Relaxed surfaces of YSi2Al (P-3m1)

Miller indices refer to the conventional cell with roughly a = 4.2 Å, c = 10.6 Å. A slab's termination, or an adsorbate's site, needn't be the most stable one. Unless it was free, the lattice is the bulk crystal's, which may come from another functional.

A (01-12) slab (8 Al, 16 Si and 8 Y atoms), relaxed in r2SCAN:
32
Lattice="4.1183 0 0 0 12.8712 0 0 0 26.2222" pbc="T T F"
Al 2.059 6.021 7.93
Si 0 7.289 8.117
Si 0 11.528 8.242
Y 2.059 9.43 8.457
Si 2.059 3.754 8.779
Si 2.059 12.408 9.01
Y 0 1.65 9.206
Al 0 4.977 9.584
Al 0 7.872 10.565
Si 2.059 0.57 11.206
Si 2.059 9.106 11.268
Y 0 11.306 11.313
Si 0 5.756 11.946
Y 2.059 3.567 11.994
Si 0 1.385 12.093
Al 2.059 6.963 12.607
Al 2.059 9.862 13.615
Si 0 2.568 14.129
Y 2.059 0.386 14.228
Si 0 11.068 14.277
Y 0 5.518 14.909
Si 2.059 3.383 15.016
Si 2.059 7.719 14.954
Al 0 8.952 15.657
Al 0 11.847 16.639
Y 0 2.303 17.016
Si 2.059 4.416 17.212
Si 2.059 0.199 17.443
Y 2.059 7.395 17.765
Si 0 5.296 17.981
Si 0 9.536 18.105
Al 2.059 10.803 18.292

A (0001) slab (2 Al, 4 Si and 2 Y atoms), relaxed in r2SCAN:
8
Lattice="4.1183 0 0 -2.0591 3.5665 0 0 0 24.1618" pbc="T T F"
Al 0 2.378 7.81
Si 2.059 1.189 8.159
Y 0 0 10.184
Si 0 2.378 12.031
Si 2.059 1.189 12.131
Y 0 0 13.978
Si 0 2.378 16.003
Al 2.059 1.189 16.352

A (01-11) slab (8 Al, 16 Si and 8 Y atoms), relaxed in r2SCAN:
32
Lattice="4.1183 0 0 -2.0591 11.2919 0 0 0 27.7544" pbc="T T F"
Si 0 0.915 7.845
Al 0 7.451 8.249
Y 2.059 2.948 8.395
Si 0 5.062 8.541
Si 2.059 8.61 8.734
Y 0 10.689 9.432
Al 2.059 6.063 9.618
Si 0 1.466 10.071
Si 2.059 2.006 11.115
Al 2.059 8.618 11.246
Y 0 4.155 11.625
Si 2.059 6.24 12.113
Si 0 9.634 12.218
Y 0 0.425 12.849
Al 0 7.241 13.057
Si 2.059 2.546 13.387
Si 0 3.086 14.368
Al 0 9.684 14.698
Y 2.059 5.207 14.905
Si 0 7.29 15.536
Si 2.059 10.684 15.641
Y 2.059 1.478 16.13
Al 2.059 8.306 16.508
Si 0 3.626 16.64
Si 2.059 4.167 17.683
Al 2.059 10.861 18.137
Y 0 6.235 18.322
Si 2.059 8.315 19.02
Si 2.059 0.571 19.214
Y 0 2.684 19.36
Al 0 9.473 19.505
Si 2.059 4.717 19.909

A (01-13) slab (10 Al, 20 Si and 10 Y atoms), relaxed in r2SCAN:
40
Lattice="4.1183 0 0 -2.0591 15.1416 0 0 0 26.4706" pbc="T T F"
Si 2.059 3.689 7.6
Al 0 5.043 7.892
Si 2.059 13.48 7.855
Y 0 1.672 8.141
Al 0 7.742 8.236
Si 0 14.578 8.319
Y 0 11.432 8.417
Si 2.059 9.208 8.478
Si 0 6.086 10.233
Si 2.059 0.801 10.359
Al 2.059 7.451 10.408
Y 2.059 3.978 10.578
Al 2.059 10.317 10.773
Y 2.059 13.859 10.86
Si 0 1.797 11.036
Si 0 11.676 11.246
Si 2.059 8.557 12.642
Si 0 3.29 12.927
Al 0 9.865 13.036
Y 0 6.405 13.149
Y 2.059 1.155 13.322
Al 0 12.837 13.435
Si 2.059 4.271 13.544
Si 2.059 14.146 13.829
Si 0 11.027 15.225
Si 2.059 5.764 15.435
Y 2.059 8.844 15.61
Al 2.059 12.386 15.698
Y 0 3.583 15.892
Al 0 0.11 16.063
Si 0 6.76 16.112
Si 2.059 1.475 16.238
Si 2.059 13.495 17.993
Y 0 11.271 18.054
Si 0 8.124 18.151
Al 0 14.96 18.235
Y 2.059 5.888 18.33
Al 2.059 2.518 18.579
Si 2.059 9.223 18.616
Si 0 3.872 18.871
